Relaxed structures: P6/mmm ZrB2(0001) on Fm-3m Al(111)

7 cells of ZrB2(0001) on 9 of Al(111), with [1-540] along [10-1]; the film is strained by +0.8% and +0.8% in the plane and −0.3% along its normal. The learned potential PET-MAD placed the film on the substrate, for up to three pairs of terminations. DFT then relaxed up to 6 Å on each side of the interface, with the rest of the substrate held and the rest of the film rigid, and the same atoms of each slab alone.

The interface (54 Al, 56 B and 28 Zr atoms), relaxed in r2SCAN+rVV10:
138
Lattice="8.4381 0 0 -4.219 7.3076 0 0 0 40.32" pbc="T T F"
Al 1.405 0.803 7.126
Al 4.217 0.803 7.126
Al 7.03 0.803 7.126
Al -0.002 3.239 7.126
Al 2.811 3.239 7.126
Al 5.624 3.239 7.126
Al -1.408 5.675 7.126
Al 1.405 5.675 7.126
Al 4.217 5.675 7.126
Al 0.002 1.62 9.445
Al 2.814 1.62 9.445
Al 5.627 1.62 9.445
Al -1.405 4.056 9.445
Al 1.408 4.056 9.445
Al 4.221 4.056 9.445
Al -2.811 6.492 9.445
Al 0.002 6.492 9.445
Al 2.814 6.492 9.445
Al 0 0 11.741
Al 2.813 0 11.741
Al 5.625 0 11.741
Al -1.406 2.436 11.741
Al 1.406 2.436 11.741
Al 4.219 2.436 11.741
Al -2.813 4.872 11.741
Al 0 4.872 11.741
Al 2.813 4.872 11.741
Al 1.406 0.812 14.038
Al 4.219 0.812 14.038
Al 7.032 0.812 14.038
Al 0 3.248 14.038
Al 2.813 3.248 14.038
Al 5.625 3.248 14.038
Al -1.406 5.684 14.038
Al 1.406 5.684 14.038
Al 4.219 5.684 14.038
Al 2.815 1.589 16.31
Al 5.638 1.594 16.341
Al -1.365 4.025 16.305
Al 1.433 4.066 16.342
Al 4.25 4.052 16.28
Al -2.771 6.467 16.347
Al 0.022 6.471 16.334
Al 2.843 6.506 16.317
Al 0.021 1.608 16.355
Al 3.942 2.483 18.498
Al 5.776 4.566 18.535
Al 3.085 5.098 18.552
Al 0.234 0.045 18.681
Al 5.58 0.016 18.684
Al 6.967 2.205 18.666
Al 1.278 2.585 18.668
Al 0.097 4.896 18.685
Al -1.394 7.244 18.692
Zr 7.194 0.233 21.101
Zr 1.796 1.256 21.111
Zr 4.86 2.31 21.083
Zr -0.619 3.387 21.094
Zr 2.337 4.361 21.091
Zr -3.06 5.519 21.089
Zr -0.019 6.492 21.133
B 5.404 0.584 22.828
B 3.598 0.934 22.819
B -0.024 1.628 22.814
B 6.609 1.979 22.824
B 2.999 2.668 22.813
B 1.181 3.011 22.828
B 6 3.722 22.813
B 4.194 4.061 22.802
B 0.576 4.754 22.831
B -1.237 5.108 22.817
B 3.586 5.795 22.815
B 1.785 6.143 22.821
B -1.834 6.849 22.832
B -3.647 7.195 22.828
Zr 7.208 0.233 24.592
Zr 1.784 1.279 24.593
Zr 4.798 2.325 24.589
Zr -0.629 3.366 24.591
Zr 2.388 4.409 24.591
Zr -3.041 5.452 24.59
Zr -0.024 6.498 24.596
B 5.4 0.582 26.353
B 3.592 0.93 26.353
B -0.025 1.626 26.353
B 6.605 1.974 26.353
B 2.989 2.67 26.353
B 1.181 3.018 26.353
B 6.003 3.714 26.353
B 4.194 4.062 26.353
B 0.578 4.758 26.353
B -1.23 5.106 26.353
B 3.592 5.802 26.353
B 1.784 6.15 26.353
B -1.833 6.846 26.353
B -3.641 7.194 26.353
Zr 7.208 0.234 28.122
Zr 1.784 1.278 28.122
Zr 4.797 2.322 28.122
Zr -0.627 3.366 28.122
Zr 2.386 4.41 28.122
Zr -3.038 5.454 28.122
Zr -0.025 6.498 28.122
B 5.4 0.582 29.877
B 3.592 0.929 29.877
B -0.025 1.626 29.877
B 6.605 1.974 29.877
B 2.989 2.67 29.877
B 1.181 3.017 29.877
B 6.003 3.714 29.877
B 4.194 4.061 29.877
B 0.578 4.758 29.877
B -1.23 5.105 29.877
B 3.592 5.801 29.877
B 1.783 6.149 29.877
B -1.833 6.845 29.877
B -3.641 7.193 29.877
Zr 7.207 0.232 31.66
Zr 1.783 1.276 31.66
Zr 4.796 2.32 31.66
Zr -0.628 3.364 31.66
Zr 2.385 4.408 31.66
Zr -3.039 5.452 31.66
Zr -0.025 6.496 31.66
B 5.399 0.579 33.276
B 3.593 0.93 33.279
B -0.025 1.623 33.276
B 6.606 1.974 33.279
B 2.989 2.667 33.276
B 1.182 3.018 33.279
B 6.002 3.711 33.276
B 4.196 4.062 33.279
B 0.578 4.755 33.276
B -1.229 5.106 33.279
B 3.591 5.799 33.276
B 1.785 6.15 33.279
B -1.833 6.843 33.276
B -3.64 7.194 33.279

The strained slab of P6/mmm ZrB2(0001) alone (56 B and 28 Zr atoms), relaxed in r2SCAN+rVV10:
84
Lattice="8.4381 0 0 -4.219 7.3076 0 0 0 25.6" pbc="T T F"
Zr 7.202 0.254 6.74
Zr 1.777 1.298 6.74
Zr 4.791 2.341 6.74
Zr -0.634 3.385 6.74
Zr 2.38 4.429 6.74
Zr -3.045 5.473 6.74
Zr -0.031 6.517 6.74
B 5.398 0.599 8.426
B 3.581 0.952 8.426
B -0.027 1.643 8.426
B 6.594 1.996 8.426
B 2.987 2.687 8.426
B 1.17 3.04 8.426
B 6.001 3.731 8.426
B 4.183 4.084 8.426
B 0.576 4.775 8.426
B -1.241 5.128 8.426
B 3.59 5.819 8.426
B 1.773 6.172 8.426
B -1.835 6.863 8.426
B -3.652 7.216 8.426
Zr 7.201 0.254 10.196
Zr 1.777 1.298 10.196
Zr 4.791 2.341 10.196
Zr -0.634 3.385 10.196
Zr 2.38 4.429 10.196
Zr -3.045 5.473 10.196
Zr -0.031 6.517 10.196
B 5.393 0.602 11.96
B 3.585 0.95 11.96
B -0.031 1.645 11.96
B 6.599 1.994 11.96
B 2.982 2.689 11.96
B 1.174 3.037 11.96
B 5.996 3.733 11.96
B 4.188 4.081 11.96
B 0.572 4.777 11.96
B -1.237 5.125 11.96
B 3.585 5.821 11.96
B 1.777 6.169 11.96
B -1.839 6.865 11.96
B -3.647 7.213 11.96
Zr 7.202 0.254 13.729
Zr 1.777 1.298 13.729
Zr 4.791 2.341 13.729
Zr -0.634 3.385 13.729
Zr 2.38 4.429 13.729
Zr -3.045 5.473 13.729
Zr -0.031 6.517 13.729
B 5.393 0.601 15.485
B 3.585 0.949 15.484
B -0.031 1.645 15.485
B 6.599 1.993 15.484
B 2.983 2.689 15.485
B 1.174 3.037 15.484
B 5.996 3.733 15.485
B 4.188 4.081 15.484
B 0.572 4.777 15.485
B -1.237 5.125 15.484
B 3.585 5.821 15.485
B 1.777 6.168 15.484
B -1.839 6.865 15.485
B -3.648 7.212 15.484
Zr 7.201 0.252 17.268
Zr 1.776 1.296 17.268
Zr 4.79 2.34 17.268
Zr -0.635 3.383 17.268
Zr 2.379 4.427 17.268
Zr -3.046 5.471 17.268
Zr -0.032 6.515 17.268
B 5.393 0.599 18.884
B 3.586 0.949 18.887
B -0.031 1.642 18.884
B 6.6 1.993 18.887
B 2.982 2.686 18.884
B 1.176 3.037 18.887
B 5.996 3.73 18.884
B 4.189 4.081 18.887
B 0.571 4.774 18.884
B -1.235 5.125 18.887
B 3.585 5.818 18.884
B 1.778 6.169 18.887
B -1.84 6.862 18.884
B -3.646 7.213 18.887

The interface (54 Al, 56 B and 28 Zr atoms), relaxed in r2SCAN+rVV10:
138
Lattice="8.4381 0 0 -4.219 7.3076 0 0 0 40.32" pbc="T T F"
Al 1.405 0.803 7.316
Al 4.217 0.803 7.316
Al 7.03 0.803 7.316
Al -0.002 3.239 7.316
Al 2.811 3.239 7.316
Al 5.624 3.239 7.316
Al -1.408 5.675 7.316
Al 1.405 5.675 7.316
Al 4.217 5.675 7.316
Al 0.002 1.62 9.634
Al 2.814 1.62 9.634
Al 5.627 1.62 9.634
Al -1.405 4.056 9.634
Al 1.408 4.056 9.634
Al 4.221 4.056 9.634
Al -2.811 6.492 9.634
Al 0.002 6.492 9.634
Al 2.814 6.492 9.634
Al 0 0 11.931
Al 2.813 0 11.931
Al 5.625 0 11.931
Al -1.406 2.436 11.931
Al 1.406 2.436 11.931
Al 4.219 2.436 11.931
Al -2.813 4.872 11.931
Al 0 4.872 11.931
Al 2.813 4.872 11.931
Al 1.406 0.812 14.227
Al 4.219 0.812 14.227
Al 7.032 0.812 14.227
Al 0 3.248 14.227
Al 2.813 3.248 14.227
Al 5.625 3.248 14.227
Al -1.406 5.684 14.227
Al 1.406 5.684 14.227
Al 4.219 5.684 14.227
Al 0.044 1.609 16.491
Al 2.856 1.605 16.504
Al -1.352 4.04 16.481
Al 1.447 4.033 16.498
Al 4.262 4.027 16.478
Al -2.765 6.477 16.473
Al 0.083 6.492 16.549
Al 2.835 6.492 16.54
Al 5.676 1.577 16.558
Al 2.892 0.001 18.719
Al -1.317 2.392 18.722
Al 1.473 2.406 18.743
Al 4.315 2.446 18.748
Al -2.756 4.848 18.721
Al 0.009 4.848 18.718
Al 2.852 4.832 18.707
Al -4.135 7.239 18.725
Al 1.488 7.284 19.182
B -0.241 2.767 20.744
B 3.945 0.334 20.756
B 2.128 0.683 20.765
B 6.986 1.363 20.769
B 5.171 1.732 20.785
B 4.588 3.466 20.789
B 2.757 3.781 20.755
B -0.876 4.509 20.796
B 2.144 5.532 20.767
B 0.319 5.882 20.787
B -3.279 6.565 20.77
B 3.357 6.917 20.795
B 1.553 2.41 20.888
B -2.671 4.842 20.88
Zr 0.338 1.021 22.549
Zr 3.358 2.055 22.55
Zr 0.952 4.15 22.548
Zr 1.548 7.283 22.545
Zr 6.371 3.106 22.559
Zr 3.957 5.193 22.555
Zr -1.468 6.236 22.554
B 3.963 0.322 24.306
B 2.152 0.672 24.306
B 6.973 1.363 24.309
B 5.166 1.712 24.309
B 1.55 2.409 24.315
B -0.257 2.756 24.305
B 4.565 3.453 24.309
B 2.752 3.8 24.306
B -0.861 4.5 24.308
B -2.671 4.844 24.311
B 2.15 5.545 24.305
B 0.343 5.89 24.311
B -3.275 6.585 24.306
B 3.355 6.932 24.309
Zr 0.344 1.017 26.068
Zr 3.357 2.061 26.068
Zr 6.371 3.105 26.068
Zr 0.946 4.149 26.068
Zr 3.96 5.193 26.068
Zr -1.465 6.237 26.068
Zr 1.549 7.281 26.068
B 3.96 0.321 27.837
B 2.152 0.669 27.837
B 6.974 1.365 27.837
B 5.165 1.713 27.837
B 1.549 2.409 27.837
B -0.259 2.757 27.837
B 4.563 3.453 27.837
B 2.754 3.801 27.837
B -0.862 4.497 27.837
B -2.67 4.845 27.837
B 2.152 5.541 27.837
B 0.344 5.889 27.837
B -3.273 6.585 27.837
B 3.357 6.933 27.837
Zr 0.342 1.016 29.583
Zr 3.355 2.06 29.583
Zr 6.369 3.104 29.583
Zr 0.945 4.148 29.583
Zr 3.958 5.192 29.583
Zr -1.466 6.236 29.583
Zr 1.547 7.28 29.583
B 3.958 0.319 31.389
B 2.15 0.666 31.39
B 6.971 1.363 31.389
B 5.163 1.71 31.39
B 1.547 2.407 31.389
B -0.261 2.754 31.39
B 4.561 3.451 31.389
B 2.752 3.798 31.39
B -0.864 4.495 31.389
B -2.672 4.842 31.39
B 2.15 5.539 31.389
B 0.342 5.886 31.39
B -3.275 6.583 31.389
B 3.355 6.93 31.39
Zr 0.341 1.017 33.085
Zr 3.355 2.061 33.085
Zr 6.368 3.105 33.085
Zr 0.944 4.149 33.085
Zr 3.957 5.193 33.085
Zr -1.467 6.237 33.085
Zr 1.547 7.281 33.085

The strained slab of P6/mmm ZrB2(0001) alone (56 B and 28 Zr atoms), relaxed in r2SCAN+rVV10:
84
Lattice="8.4381 0 0 -4.219 7.3076 0 0 0 25.6" pbc="T T F"
B 3.99 0.319 6.667
B 2.172 0.667 6.666
B 7.004 1.363 6.667
B 5.186 1.711 6.666
B 1.579 2.407 6.667
B -0.238 2.755 6.666
B 4.593 3.451 6.667
B 2.775 3.799 6.666
B -0.832 4.495 6.667
B -2.649 4.843 6.666
B 2.182 5.539 6.667
B 0.364 5.887 6.666
B -3.242 6.583 6.667
B 3.378 6.931 6.666
Zr 0.369 1.015 8.299
Zr 3.383 2.059 8.299
Zr 6.396 3.103 8.299
Zr 0.972 4.147 8.299
Zr 3.985 5.191 8.299
Zr -1.439 6.235 8.299
Zr 1.575 7.279 8.299
B 3.988 0.319 10.102
B 2.175 0.668 10.102
B 7.001 1.363 10.102
B 5.189 1.712 10.102
B 1.577 2.407 10.102
B -0.236 2.755 10.102
B 4.59 3.451 10.102
B 2.778 3.799 10.102
B -0.834 4.495 10.102
B -2.647 4.843 10.102
B 2.179 5.539 10.102
B 0.367 5.887 10.102
B -3.245 6.583 10.102
B 3.38 6.931 10.102
Zr 0.369 1.015 11.87
Zr 3.383 2.059 11.87
Zr 6.396 3.103 11.87
Zr 0.972 4.147 11.87
Zr 3.985 5.191 11.87
Zr -1.439 6.235 11.87
Zr 1.575 7.279 11.87
B 3.985 0.319 13.639
B 2.177 0.667 13.639
B 6.999 1.363 13.639
B 5.191 1.711 13.639
B 1.575 2.407 13.639
B -0.234 2.755 13.639
B 4.588 3.451 13.639
B 2.78 3.799 13.639
B -0.836 4.495 13.639
B -2.644 4.843 13.639
B 2.177 5.539 13.639
B 0.369 5.887 13.639
B -3.247 6.583 13.639
B 3.383 6.931 13.639
Zr 0.367 1.014 15.385
Zr 3.381 2.058 15.385
Zr 6.394 3.102 15.385
Zr 0.97 4.146 15.385
Zr 3.984 5.19 15.385
Zr -1.441 6.234 15.385
Zr 1.573 7.278 15.385
B 3.983 0.317 17.192
B 2.175 0.665 17.192
B 6.997 1.361 17.192
B 5.189 1.709 17.192
B 1.573 2.405 17.192
B -0.236 2.753 17.192
B 4.586 3.449 17.192
B 2.778 3.796 17.192
B -0.838 4.493 17.192
B -2.647 4.84 17.192
B 2.175 5.537 17.192
B 0.367 5.884 17.192
B -3.249 6.581 17.192
B 3.381 6.928 17.192
Zr 0.367 1.015 18.887
Zr 3.38 2.059 18.887
Zr 6.394 3.103 18.887
Zr 0.969 4.147 18.887
Zr 3.983 5.191 18.887
Zr -1.442 6.235 18.887
Zr 1.572 7.279 18.887
